Ta7Se12 (C2/m)

The starting structure is a guess, made by putting other elements into another crystal's structure, and relaxing or resizing it with learned potentials.

Structure relaxed by r2SCAN+D3(BJ) in our DFT code. Also run on that structure: the hybrid HSE06+D3(BJ) (our DFT code) and the hybrid HISS (our DFT code). Relaxed separately: rVV10 (our DFT code).

Computing times, on virtual CPUs of a shared AMD EPYC server
Method | k-points | One run
r2SCAN+D3(BJ) (our DFT code) | 7×7×3 | 96 s on 4 CPUs
r2SCAN+D3(BJ) (GPAW) | 7×7×3 | not given
rVV10 (our DFT code) | 7×7×3 | 1.8 min on 2 CPUs
r2SCAN (our DFT code) | 7×7×3 | 4.7 min on 6 CPUs
HSE06+D3(BJ) (our DFT code) | 7×7×3 | 2 min on 16 CPUs
HISS (our DFT code) | 7×7×3 | 9.5 min on 16 CPUs
One run is the wall time to compute the 19-atom cell from scratch, at fixed geometry with those k-points, plus any analysis of its bands, orbitals and charges, which differs between methods.

HSE06+D3(BJ) tends to make a metal's bands too wide and its moments too large, so a GGA is often nearer to measurement. HISS tends to make a metal's bands too wide and its moments too large, so a GGA is often nearer to measurement. HISS is a doubly range-separated hybrid on PBE, with exact exchange only at middle range. The density of states is a broadened average over interpolated bands, and can be 20% or more from the value at the Fermi level itself.

Property | Method and value
Formation energy (eV/atom) | r2SCAN+D3(BJ) gives −0.912, rVV10 gives −0.695
Volume per atom (Å³) | r2SCAN+D3(BJ) gives 20.91, rVV10 gives 21.86
Bulk modulus (GPa) | rVV10 gives 61
Density of states within 0.4 eV of E_F (states/eV per atom) | r2SCAN+D3(BJ) gives 0.46, HSE06+D3(BJ) gives 0.35, rVV10 gives 0.54, HISS gives 0.32
Shear modulus (GPa) | rVV10 gives 30
Highest phonon at Γ (cm⁻¹) | rVV10 gives 260

It has no band gap in r2SCAN+D3(BJ), and the states at the Fermi level are mainly Ta d. It has none in HSE06+D3(BJ) or HISS either.

At 0 K, rVV10 finds no imaginary vibration at the zone centre.

data_Ta7Se12
_symmetry_space_group_name_H-M 'C2/m'
_symmetry_Int_Tables_number 12
_cell_length_a 5.951
_cell_length_b 10.308
_cell_length_c 13.104
_cell_angle_alpha 90
_cell_angle_beta 98.72
_cell_angle_gamma 90
loop_
_atom_site_label
_atom_site_fract_x
_atom_site_fract_y
_atom_site_fract_z
Se1 0.2064 0 0.6212
Se2 0.7008 0 0.1199
Se3 0.2097 0.1696 0.1199
Se4 0.2929 0.1664 0.3788
Ta1 0 0 0
Ta2 0.0835 0 0.2502
Ta3 0.0839 0.3333 0.2512